Relaxed surfaces of NiZn3 (P63/mmc)

Miller indices refer to the conventional cell with roughly a = 5.2 Å, c = 4.3 Å. A slab's termination, or an adsorbate's site, needn't be the most stable one. Unless it was free, the lattice is the bulk crystal's, which may come from another functional.

A (0001) slab (4 Ni and 12 Zn atoms), relaxed in RPBE:
16
Lattice="5.3953 0 0 -2.6976 4.6725 0 0 0 20.4718" pbc="T T F"
Zn 0 1.55 6.824
Zn -1.355 3.897 6.824
Zn 1.355 3.897 6.824
Ni 2.698 1.557 7.141
Ni 0 3.115 9.023
Zn 1.376 0.794 9.169
Zn 4.02 0.794 9.169
Zn 2.698 3.084 9.169
Zn 0 1.589 11.303
Zn -1.322 3.878 11.303
Zn 1.322 3.878 11.303
Ni 2.698 1.557 11.449
Ni 0 3.115 13.331
Zn 1.342 0.775 13.648
Zn 4.053 0.775 13.648
Zn 2.698 3.122 13.648

A (0001) slab with CO added as an adsorbate (1 C, 12 Ni, 1 O and 36 Zn atoms), relaxed in RPBE with the first 24 atoms held:
50
Lattice="0 9.3449 0 -8.0929 4.6725 0 0 0 20.4718" pbc="T T F"
Zn 0 1.55 5.574
Zn -6.751 3.897 5.574
Zn -4.04 3.897 5.574
Zn -1.355 3.897 5.574
Zn -2.698 6.222 5.574
Zn -6.738 8.57 5.574
Zn -4.053 8.57 5.574
Zn -1.342 8.57 5.574
Zn -5.395 10.895 5.574
Ni -2.698 1.557 5.891
Ni -5.395 6.23 5.891
Ni 0 6.23 5.891
Ni -5.395 3.115 7.773
Ni 0 3.115 7.773
Ni -2.698 7.787 7.773
Zn -1.376 0.794 7.919
Zn -2.698 3.084 7.919
Zn -6.717 5.467 7.919
Zn -4.073 5.467 7.919
Zn -1.322 5.467 7.919
Zn -5.395 7.756 7.919
Zn 0 7.756 7.919
Zn -6.771 10.139 7.919
Zn -4.02 10.139 7.919
Zn -0.007 1.591 10.041
Zn -1.318 3.884 10.041
Zn -2.692 6.264 10.041
Zn -6.77 8.545 10.041
Zn -4.022 8.545 10.041
Zn -1.381 8.556 10.041
Zn -6.7 3.869 10.104
Zn -4.091 3.869 10.104
Zn -5.396 10.955 10.104
Ni -2.696 1.557 10.177
Ni -5.396 6.234 10.177
Ni -0.003 6.23 10.177
Ni 0 3.117 12.078
Ni -2.698 7.789 12.078
Ni -5.396 3.117 12.327
Zn -2.628 3.12 12.348
Zn -6.783 5.511 12.348
Zn -4.009 5.512 12.348
Zn -0.07 7.793 12.348
Zn -6.776 10.063 12.348
Zn -4.015 10.063 12.348
Zn -1.34 0.775 12.411
Zn -1.359 5.447 12.411
Zn -5.396 7.8 12.411
C -5.396 3.116 14.101
O -5.395 3.114 15.263
